Relaxed structures from a DFT study of Ru substituting for W at the (112)[1-10] symmetric tilt grain boundary in C11b WSi2

They can include metastable forms and reference structures, such as a clean host or a free molecule. Learned potentials proposed many of the starting structures, and made any amorphous part.

A periodic cell (RuSi54W26), relaxed in r2SCAN:
81
Lattice="9.6348 0 0 0 9.6348 0 4.8174 4.8174 11.7056" pbc="T T T"
Ru -0.001 0.002 0
W 3.199 0.002 0
W 6.434 0.003 0
W 3.208 3.211 0
W 6.426 3.211 0
W 9.634 3.202 0
W 0 6.437 0
W 3.208 6.429 0
W 6.426 6.429 0
Si 1.613 1.616 1.29
Si 4.817 1.61 1.291
Si 8.021 1.615 1.29
Si 1.607 4.82 1.291
Si 4.817 4.82 1.284
Si 8.027 4.82 1.291
Si 1.613 8.024 1.289
Si 4.817 8.03 1.291
Si 8.021 8.024 1.29
Si 3.21 3.213 2.614
Si 6.424 3.213 2.615
Si 9.634 3.212 2.61
Si 3.21 6.426 2.614
Si 6.424 6.426 2.614
Si 9.634 6.427 2.61
Si 3.209 9.637 2.61
Si 6.425 9.637 2.61
Si 9.634 9.637 2.62
W 4.817 1.608 3.903
W 8.036 1.601 3.891
W 11.233 1.601 3.891
W 4.816 4.82 3.901
W 8.029 4.82 3.903
W 11.24 4.82 3.903
W 4.816 8.032 3.903
W 8.036 8.038 3.891
W 11.234 8.038 3.891
Si 3.21 3.213 5.19
Si 6.423 3.213 5.19
Si 9.634 3.215 5.192
Si 3.21 6.426 5.19
Si 6.423 6.426 5.19
Si 9.634 6.425 5.192
Si 3.211 9.637 5.192
Si 6.422 9.637 5.192
Si 9.634 9.637 5.197
Si 4.817 4.82 6.509
Si 8.029 4.82 6.514
Si 11.239 4.82 6.514
Si 4.816 8.032 6.514
Si 8.028 8.031 6.516
Si 11.241 8.031 6.516
Si 4.817 11.242 6.514
Si 8.028 11.244 6.516
Si 11.241 11.243 6.516
W 3.217 3.221 7.815
W 6.415 3.221 7.815
W 9.634 3.215 7.802
W 3.217 6.419 7.815
W 6.415 6.419 7.815
W 9.634 6.425 7.803
W 3.211 9.637 7.803
W 6.422 9.637 7.803
W 9.634 9.637 7.805
Si 4.817 4.82 9.086
Si 8.026 4.82 9.096
Si 11.242 4.82 9.096
Si 4.817 8.029 9.096
Si 8.027 8.03 9.092
Si 11.241 8.031 9.092
Si 4.817 11.245 9.096
Si 8.027 11.244 9.091
Si 11.241 11.244 9.092
Si 6.43 6.433 10.416
Si 9.634 6.427 10.415
Si 12.838 6.434 10.417
Si 6.424 9.637 10.415
Si 9.634 9.637 10.422
Si 12.844 9.637 10.415
Si 6.43 12.842 10.416
Si 9.634 12.847 10.415
Si 12.838 12.841 10.416

A periodic cell (RuSi112W55), relaxed in r2SCAN with the first 20 atoms held:
168
Lattice="9.0838 0 0 4.5419 9.0292 0 0 0 28.2656" pbc="T T T"
W 1.135 0.499 0
W 5.677 0.499 0
W 5.677 5.014 0
W 10.219 5.014 0
Si 3.406 3.992 1.119
Si 7.948 3.992 1.119
Si 7.948 8.506 1.119
Si 12.49 8.506 1.119
Si 5.677 2.716 1.341
Si 10.219 2.716 1.341
Si 5.677 7.231 1.341
Si 10.219 7.231 1.341
Si 5.677 2.716 26.925
Si 10.219 2.716 26.925
Si 5.677 7.231 26.925
Si 10.219 7.231 26.925
Si 3.406 3.992 27.147
Si 7.948 3.992 27.147
Si 7.948 8.506 27.147
Si 12.49 8.506 27.147
W 3.406 1.676 2.215
W 7.948 1.676 2.215
W 3.407 6.191 2.215
W 7.948 6.191 2.215
Si 1.135 0.539 2.761
Si 5.677 0.539 2.762
Si 5.677 5.054 2.761
Si 10.219 5.055 2.761
Si 3.406 3.942 3.558
Si 7.948 3.942 3.558
Si 7.948 8.456 3.558
Si 12.49 8.456 3.558
W 5.677 2.806 4.103
W 10.219 2.805 4.103
W 5.677 7.32 4.102
W 10.219 7.321 4.102
Si 3.407 1.685 4.759
Si 7.947 1.685 4.759
Si 3.406 6.2 4.76
Si 7.949 6.2 4.76
Si 1.135 0.542 5.421
Si 5.677 0.545 5.423
Si 5.677 5.058 5.422
Si 10.219 5.058 5.421
W 3.406 3.947 6.11
W 7.948 3.947 6.11
W 7.95 8.461 6.111
W 12.487 8.461 6.111
Si 5.677 2.827 6.718
Si 10.219 2.826 6.711
Si 5.677 7.34 6.716
Si 10.219 7.342 6.718
Si 3.407 1.687 7.412
Si 7.946 1.687 7.412
Si 3.408 6.2 7.413
Si 7.946 6.2 7.413
W 1.135 0.567 8.029
W 5.677 0.569 8.038
W 5.677 5.082 8.034
W 10.219 5.079 8.044
Si 3.406 3.97 8.713
Si 7.948 3.969 8.713
Si 7.949 8.483 8.711
Si 12.489 8.483 8.711
Si 10.219 2.814 9.335
Si 5.677 2.829 9.376
Si 5.677 7.336 9.375
Si 10.219 7.349 9.373
W 3.388 1.717 10.047
W 7.966 1.718 10.047
W 3.399 6.215 10.042
W 7.954 6.215 10.043
Si 1.135 0.552 10.561
Si 5.677 0.574 10.582
Si 5.677 5.09 10.581
Si 10.219 5.099 10.563
Si 3.4 3.974 11.38
Si 7.954 3.974 11.381
Si 7.946 8.493 11.379
Si 12.49 8.493 11.379
Ru 10.221 2.806 11.834
W 5.676 2.842 11.924
W 10.218 7.335 11.913
W 5.676 7.375 11.924
Si 3.428 1.802 12.788
Si 7.926 1.803 12.789
Si 3.398 6.31 12.797
Si 7.954 6.31 12.798
Si 5.677 0.513 13.019
Si 1.135 0.554 13.004
Si 10.218 4.967 12.985
Si 5.676 5.054 13.018
W 3.443 4.039 14.125
W 7.906 4.04 14.128
W 7.936 8.548 14.117
W 12.501 8.548 14.117
Si 1.134 0.54 15.247
Si 10.216 5.046 15.233
Si 5.676 0.539 15.255
Si 5.676 5.039 15.262
Si 3.405 1.812 15.477
Si 7.947 1.812 15.477
Si 3.406 6.324 15.47
Si 7.946 6.324 15.47
W 10.218 2.846 16.343
W 5.676 7.365 16.337
W 10.218 7.362 16.333
W 5.676 2.837 16.355
Si 3.407 3.981 16.899
Si 7.945 3.981 16.899
Si 7.947 8.496 16.895
Si 12.488 8.496 16.895
Si 1.134 0.578 17.687
Si 5.676 0.578 17.69
Si 5.676 5.093 17.691
Si 10.218 5.092 17.684
W 3.405 1.714 18.229
W 7.947 1.714 18.229
W 3.405 6.23 18.225
W 7.947 6.23 18.225
Si 5.676 2.834 18.897
Si 10.218 2.833 18.891
Si 10.218 7.348 18.887
Si 5.676 7.35 18.89
Si 3.405 3.974 19.556
Si 7.947 3.974 19.556
Si 7.947 8.488 19.554
Si 12.489 8.488 19.554
W 1.135 0.572 20.236
W 5.676 0.572 20.236
W 5.676 5.088 20.236
W 10.218 5.087 20.234
Si 3.405 6.207 20.85
Si 7.948 6.207 20.85
Si 3.405 1.692 20.851
Si 7.948 1.692 20.851
Si 5.676 2.83 21.547
Si 10.218 2.831 21.546
Si 5.676 7.346 21.546
Si 10.218 7.345 21.546
W 3.405 3.951 22.158
W 7.948 3.951 22.158
W 7.948 8.465 22.158
W 12.489 8.465 22.158
Si 1.135 0.549 22.841
Si 5.677 0.549 22.842
Si 5.677 5.064 22.842
Si 10.219 5.063 22.841
Si 3.406 1.689 23.505
Si 7.948 1.689 23.505
Si 3.406 6.204 23.505
Si 7.948 6.204 23.505
W 5.677 2.809 24.166
W 10.219 2.809 24.165
W 5.677 7.324 24.165
W 10.219 7.324 24.165
Si 3.406 3.944 24.708
Si 7.948 3.944 24.708
Si 7.948 8.459 24.708
Si 12.49 8.459 24.708
Si 1.135 0.542 25.501
Si 5.677 0.542 25.501
Si 5.677 5.057 25.501
Si 10.219 5.057 25.501
W 3.406 1.678 26.053
W 7.948 1.678 26.053
W 3.406 6.193 26.053
W 7.948 6.193 26.053

A periodic cell (RuSi112W55), relaxed in r2SCAN with the first 20 atoms held:
168
Lattice="9.0838 0 0 4.5419 9.0292 0 0 0 28.2656" pbc="T T T"
W 1.135 0.499 0
W 5.677 0.499 0
W 5.677 5.014 0
W 10.219 5.014 0
Si 3.406 3.992 1.119
Si 7.948 3.992 1.119
Si 7.948 8.506 1.119
Si 12.49 8.506 1.119
Si 5.677 2.716 1.341
Si 10.219 2.716 1.341
Si 5.677 7.231 1.341
Si 10.219 7.231 1.341
Si 5.677 2.716 26.925
Si 10.219 2.716 26.925
Si 5.677 7.231 26.925
Si 10.219 7.231 26.925
Si 3.406 3.992 27.147
Si 7.948 3.992 27.147
Si 7.948 8.506 27.147
Si 12.49 8.506 27.147
W 3.406 1.677 2.212
W 7.948 1.677 2.212
W 3.406 6.192 2.213
W 7.948 6.192 2.212
Si 1.135 0.54 2.763
Si 5.677 0.54 2.763
Si 5.677 5.055 2.763
Si 10.219 5.055 2.763
Si 3.406 3.943 3.558
Si 7.948 3.943 3.557
Si 7.948 8.458 3.557
Si 12.489 8.458 3.558
W 5.677 2.807 4.098
W 10.219 2.807 4.098
W 5.677 7.322 4.099
W 10.219 7.322 4.099
Si 3.406 1.687 4.759
Si 7.948 1.687 4.759
Si 3.406 6.201 4.76
Si 7.948 6.201 4.759
Si 1.135 0.546 5.423
Si 5.676 0.546 5.423
Si 5.676 5.061 5.423
Si 10.218 5.062 5.423
W 3.406 3.947 6.106
W 7.947 3.947 6.105
W 7.947 8.462 6.105
W 12.489 8.462 6.109
Si 5.677 2.826 6.717
Si 10.218 2.827 6.716
Si 5.676 7.341 6.719
Si 10.218 7.341 6.719
Si 3.405 1.688 7.413
Si 7.947 1.689 7.413
Si 3.405 6.2 7.414
Si 7.947 6.204 7.413
W 1.133 0.567 8.027
W 5.677 0.567 8.028
W 5.675 5.083 8.028
W 10.22 5.085 8.025
Si 3.405 3.969 8.715
Si 7.947 3.972 8.708
Si 7.947 8.485 8.713
Si 12.49 8.483 8.713
Si 5.675 2.828 9.37
Si 10.219 2.827 9.362
Si 5.677 7.343 9.375
Si 10.219 7.342 9.376
W 3.406 1.709 10.031
W 7.946 1.706 10.031
W 7.945 6.23 10.03
W 3.406 6.215 10.056
Si 1.133 0.569 10.579
Si 5.682 0.571 10.576
Si 5.677 5.083 10.574
Si 10.212 5.08 10.577
Si 3.398 3.966 11.39
Si 7.949 3.983 11.363
Si 7.956 8.493 11.376
Si 12.498 8.489 11.377
W 5.687 2.831 11.917
W 10.186 2.827 11.887
W 5.684 7.349 11.922
W 10.23 7.343 11.925
Si 3.405 1.839 12.793
Si 7.945 1.789 12.789
Si 3.43 6.306 12.797
Si 7.96 6.32 12.792
Si 1.149 0.542 13.013
Si 5.668 0.523 13.014
Si 5.71 5.033 13
Si 10.213 5.033 13.023
W 7.931 4.002 14.133
Ru 3.641 4.098 14.133
W 7.964 8.55 14.133
W 12.499 8.519 14.132
Si 10.213 5.033 15.242
Si 1.149 0.542 15.253
Si 5.668 0.523 15.251
Si 5.71 5.033 15.265
Si 3.405 1.839 15.473
Si 7.945 1.789 15.476
Si 3.43 6.306 15.468
Si 7.96 6.32 15.473
W 5.687 2.831 16.349
W 5.684 7.349 16.343
W 10.23 7.343 16.34
W 10.186 2.827 16.378
Si 3.398 3.966 16.876
Si 7.949 3.982 16.903
Si 7.956 8.492 16.89
Si 12.498 8.489 16.888
Si 1.133 0.569 17.687
Si 5.682 0.571 17.689
Si 5.677 5.083 17.691
Si 10.213 5.08 17.689
W 3.406 1.708 18.235
W 7.947 1.706 18.235
W 3.406 6.215 18.209
W 7.945 6.23 18.236
Si 5.675 2.827 18.896
Si 10.219 2.827 18.904
Si 5.677 7.343 18.89
Si 10.219 7.341 18.89
Si 3.405 3.969 19.55
Si 7.947 3.972 19.558
Si 7.947 8.485 19.553
Si 12.49 8.483 19.552
W 1.133 0.567 20.238
W 5.677 0.567 20.238
W 5.675 5.083 20.238
W 10.22 5.085 20.241
Si 3.405 1.688 20.852
Si 7.947 1.689 20.852
Si 3.405 6.2 20.851
Si 7.947 6.204 20.853
Si 5.677 2.826 21.548
Si 10.218 2.827 21.549
Si 5.676 7.341 21.547
Si 10.218 7.341 21.547
W 3.405 3.947 22.159
W 7.947 3.947 22.16
W 7.947 8.462 22.16
W 12.489 8.462 22.157
Si 1.135 0.546 22.843
Si 5.676 0.546 22.843
Si 5.676 5.061 22.843
Si 10.219 5.062 22.843
Si 3.406 1.686 23.507
Si 7.948 1.686 23.506
Si 3.406 6.201 23.506
Si 7.948 6.201 23.506
W 5.677 2.807 24.167
W 10.219 2.807 24.167
W 5.677 7.322 24.166
W 10.219 7.322 24.167
Si 3.406 3.943 24.708
Si 7.948 3.943 24.709
Si 7.948 8.458 24.709
Si 12.489 8.458 24.708
Si 1.135 0.541 25.502
Si 5.677 0.541 25.502
Si 5.677 5.055 25.502
Si 10.219 5.055 25.502
W 3.406 1.677 26.054
W 7.948 1.677 26.054
W 3.406 6.192 26.053
W 7.948 6.192 26.053

A slab (RuSi112W55), relaxed in r2SCAN with the first 20 atoms held:
168
Lattice="9.0838 0 0 4.5419 9.0292 0 0 0 40.47" pbc="T T F"
Si 5.676 2.762 17.906
Si 10.218 2.762 17.906
Si 5.676 7.276 17.906
Si 10.218 7.276 17.906
Si 3.405 4.038 18.129
Si 7.947 4.038 18.129
Si 7.947 8.552 18.129
Si 12.489 8.552 18.129
W 1.134 0.542 19.252
W 5.676 0.542 19.252
W 5.676 5.057 19.252
W 10.218 5.057 19.252
Si 3.405 4.036 20.371
Si 7.947 4.036 20.371
Si 7.947 8.551 20.371
Si 12.489 8.551 20.371
Si 5.676 2.761 20.596
Si 10.218 2.761 20.596
Si 5.676 7.275 20.596
Si 10.218 7.275 20.596
Si 3.403 6.743 6.491
Si 7.942 6.744 6.49
Si 3.314 2.152 6.568
Si 8.032 2.152 6.568
W 5.673 2.831 7.364
W 5.673 7.329 7.373
W 10.215 7.357 7.372
Ru 10.215 2.822 7.548
Si 3.384 4.004 7.984
Si 7.963 4.005 7.984
Si 7.941 8.544 7.97
Si 12.49 8.544 7.971
Si 1.132 0.609 8.488
Si 5.673 0.619 8.495
Si 5.673 5.12 8.492
Si 10.215 5.135 8.472
W 3.405 1.738 9.273
W 7.942 1.738 9.273
W 3.4 6.25 9.256
W 7.947 6.25 9.255
Si 10.215 2.85 9.923
Si 5.674 2.853 9.879
Si 5.674 7.369 9.881
Si 10.216 7.376 9.879
Si 3.404 3.997 10.534
Si 7.944 3.997 10.533
Si 7.945 8.511 10.532
Si 12.486 8.511 10.532
W 1.132 0.598 11.216
W 5.674 0.602 11.214
W 5.674 5.12 11.207
W 10.216 5.119 11.196
Si 3.403 1.725 11.842
Si 7.945 1.725 11.842
Si 3.404 6.244 11.836
Si 7.944 6.244 11.836
Si 5.674 2.862 12.526
Si 10.216 2.861 12.535
Si 5.674 7.377 12.527
Si 10.216 7.38 12.524
W 3.402 3.992 13.15
W 7.946 3.992 13.149
W 7.946 8.502 13.153
W 12.486 8.502 13.153
Si 1.133 0.59 13.814
Si 5.674 0.593 13.812
Si 5.674 5.106 13.814
Si 10.216 5.107 13.811
Si 3.404 1.727 14.492
Si 7.945 1.727 14.492
Si 3.403 6.242 14.489
Si 7.946 6.242 14.489
W 10.217 7.367 15.149
W 5.675 2.852 15.15
W 10.217 2.853 15.15
W 5.675 7.366 15.151
Si 3.404 3.989 15.691
Si 7.945 3.989 15.691
Si 7.946 8.503 15.692
Si 12.488 8.503 15.692
Si 1.133 0.586 16.48
Si 5.675 0.586 16.48
Si 5.675 5.099 16.48
Si 10.217 5.101 16.479
W 3.404 1.722 17.04
W 7.946 1.722 17.04
W 3.405 6.238 17.038
W 7.946 6.238 17.038
W 3.404 1.72 21.464
W 7.946 1.72 21.464
W 3.404 6.235 21.464
W 7.946 6.235 21.464
Si 1.133 0.585 22.018
Si 5.675 0.585 22.018
Si 5.675 5.099 22.018
Si 10.217 5.099 22.018
Si 3.404 3.987 22.809
Si 7.946 3.987 22.809
Si 7.946 8.501 22.809
Si 12.488 8.501 22.809
W 5.675 2.851 23.352
W 10.216 2.851 23.352
W 5.675 7.366 23.352
W 10.216 7.366 23.352
Si 3.404 1.73 24.01
Si 7.945 1.73 24.01
Si 3.404 6.244 24.01
Si 7.945 6.244 24.01
Si 1.132 0.591 24.683
Si 5.674 0.591 24.683
Si 5.674 5.106 24.683
Si 10.216 5.106 24.683
W 3.403 3.992 25.355
W 7.945 3.992 25.355
W 7.945 8.507 25.355
W 12.487 8.507 25.355
Si 5.674 2.868 25.975
Si 10.216 2.868 25.975
Si 5.674 7.383 25.975
Si 10.216 7.383 25.975
Si 3.403 1.731 26.66
Si 7.944 1.731 26.66
Si 3.403 6.246 26.66
Si 7.944 6.246 26.66
W 1.132 0.612 27.293
W 5.674 0.612 27.293
W 5.674 5.127 27.293
W 10.215 5.127 27.293
Si 3.403 4 27.957
Si 7.944 4 27.957
Si 7.944 8.515 27.957
Si 12.486 8.515 27.957
Si 5.673 2.863 28.621
Si 10.215 2.863 28.621
Si 5.673 7.377 28.621
Si 10.215 7.377 28.621
W 3.402 1.741 29.259
W 7.944 1.741 29.259
W 3.403 6.256 29.259
W 7.944 6.256 29.259
Si 1.131 0.617 29.922
Si 5.673 0.617 29.922
Si 5.673 5.132 29.922
Si 10.215 5.132 29.922
Si 3.402 3.99 30.585
Si 7.944 3.99 30.585
Si 7.944 8.505 30.585
Si 12.486 8.505 30.585
W 5.673 2.876 31.201
W 10.215 2.876 31.201
W 5.673 7.391 31.201
W 10.215 7.391 31.201
Si 3.402 1.739 31.984
Si 7.944 1.739 31.983
Si 3.402 6.254 31.984
Si 7.944 6.254 31.984
Si 1.131 0.632 32.476
Si 5.673 0.632 32.476
Si 5.673 5.146 32.476
Si 10.215 5.146 32.476
W 3.402 3.951 33.093
W 7.943 3.951 33.093
W 7.943 8.466 33.093
W 12.485 8.466 33.093
Si 5.673 3.353 33.965
Si 10.214 3.353 33.965
Si 5.672 7.868 33.965
Si 10.214 7.868 33.965
